Relaxed crystal structures

VNi4As2 (P42/mnm), relaxed in r2SCAN:
{"group": "P4_2/mnm", "cell": {"a": 6.99, "c": 3.648}, "sites": [["V", "2a", 0, 0, 0], ["Ni", "8i", 0.1623, 0.5837, 0], ["As", "4f", 0.2805, 0.2805, 0]]}

Ni4CuAs2 (Pnnm), no spin, relaxed in r2SCAN:
{"group": "Pnnm", "cell": {"a": 6.272, "b": 7.642, "c": 3.71}, "sites": [["Ni", "4g", 0.2074, 0.4386, 0], ["Ni", "4g", 0.404, 0.1374, 0], ["Cu", "2a", 0, 0, 0], ["As", "4g", 0.262, 0.7487, 0]]}
